Relaxed structures: AlAs/Al0.9375Ga0.0625As0.625Sb0.375 on GaAs0.75Sb0.25(001)

Each layer is strained to the substrate's lattice, and an alloy is one quasirandom cell.

Bulk Al0.9375Ga0.0625As0.625Sb0.375, strained in its (001) plane (15 Al, 10 As, 1 Ga and 6 Sb atoms), relaxed in r2SCAN+rVV10:
32
Lattice="8.1544 0 0 0 8.1544 0 0 0 11.8552" pbc="T T T"
Al 0 4.202 0.607
Al 4.073 4.065 0.736
Al 0 8.045 0.804
Al 4.074 8.145 0.926
Sb 1.992 4.105 2.284
Sb 6.158 4.106 2.281
As 1.997 8.109 2.284
As 6.154 8.11 2.283
Al 1.916 1.93 3.739
Al 6.236 1.932 3.74
Al 2.033 6.209 3.847
Al 6.121 6.21 3.845
Sb 4.074 2.019 5.238
As 0 6.145 5.244
As 4.078 6.152 5.239
As 0.001 2.008 5.26
Al 0.002 4.09 6.629
Al 4.077 4.198 6.727
Al 0.002 8.142 6.667
Al 4.077 8.049 6.767
As 2.007 4.123 8.093
As 6.15 4.117 8.089
As 2.007 8.119 8.089
As 6.15 8.12 8.088
Al 2.032 2.028 9.427
Al 6.122 2.027 9.428
Al 6.224 6.135 9.537
Ga 1.944 6.139 9.559
As 8.148 6.174 11.048
Sb 0.001 1.999 11.062
Sb 4.076 1.979 11.054
Sb 4.082 6.157 11.062

A superlattice of the two layers (47 Al, 39 As, 1 Ga and 9 Sb atoms), relaxed in r2SCAN:
96
Lattice="8.1544 0 0 0 8.1544 0 0 0 34.4822" pbc="T T T"
Al 8.153 4.082 0.634
Al 4.076 4.169 0.698
Al 8.153 8.145 0.711
Al 4.076 8.079 0.777
As 2.021 4.093 2.069
As 6.131 4.093 2.07
As 2.02 8.141 2.126
As 6.132 8.14 2.127
Al 2.037 2.051 3.476
Al 6.115 2.051 3.476
Al 2.017 6.105 3.505
Al 6.135 6.104 3.506
As 4.076 2.046 4.87
As 8.153 2.046 4.873
As 4.076 6.109 4.874
As 8.153 6.109 4.912
Al -0.001 0.009 6.276
Al 4.076 0.001 6.264
Al -0.001 4.07 6.285
Al 4.077 4.076 6.272
As 2.041 0.003 7.666
As 6.112 0.003 7.666
As 2.041 4.075 7.665
As 6.112 4.075 7.665
Al 2.039 2.042 9.059
Al 6.114 2.042 9.059
Al 2.039 6.112 9.056
Al 6.115 6.112 9.056
As 4.077 2.048 10.447
As 0 6.106 10.45
As 4.077 6.107 10.45
As 0 2.047 10.451
Al 4.077 0.003 11.819
Al 0 8.153 11.824
Al 0 4.076 11.863
Al 4.077 4.074 11.859
As 2.042 0.002 13.203
As 6.112 0.002 13.202
As 2.042 4.073 13.264
As 6.112 4.073 13.263
Al 2.038 2.007 14.632
Al 6.116 2.007 14.631
Al 2.05 6.144 14.617
Al 6.104 6.144 14.617
As 0 1.987 16.027
As 4.077 1.984 16.029
As 0 6.169 15.982
As 4.077 6.162 16.03
Al 0 4.1 17.294
Al 4.078 4.071 17.33
Al 0 8.129 17.49
Al 4.078 8.153 17.522
Sb 2.022 4.093 18.922
Sb 6.132 4.092 18.923
As 2.022 8.13 18.923
As 6.133 8.131 18.924
Al 1.94 1.933 20.393
Al 6.214 1.933 20.397
Al 2.037 6.213 20.468
Al 6.12 6.213 20.467
As 0.002 2.009 21.889
Sb 4.074 2.021 21.911
As 0.001 6.146 21.867
As 4.079 6.154 21.872
Al 0.003 4.093 23.261
Al 0.003 8.141 23.297
Al 4.078 4.208 23.372
Al 4.079 8.042 23.413
As 2.005 4.126 24.73
As 6.154 4.119 24.727
As 2.004 8.117 24.727
As 6.155 8.117 24.727
Al 2.031 2.03 26.064
Al 6.125 2.027 26.066
Ga 1.946 6.139 26.199
Al 6.224 6.133 26.176
Sb 0.001 2.004 27.702
Sb 4.076 1.978 27.691
Sb 4.083 6.15 27.704
As 8.148 6.175 27.682
Al 0 4.21 29.1
Al 4.072 4.059 29.237
Al 0 8.043 29.292
Al 4.073 8.142 29.418
Sb 1.987 4.108 30.782
Sb 6.162 4.11 30.778
As 1.994 8.102 30.772
As 6.157 8.103 30.77
Al 1.903 1.922 32.222
Al 6.248 1.924 32.219
Al 2.031 6.212 32.349
Al 6.12 6.213 32.347
Sb 4.076 2.008 33.686
As 4.076 6.163 33.746
As 8.152 1.995 33.757
As 8.153 6.153 33.754
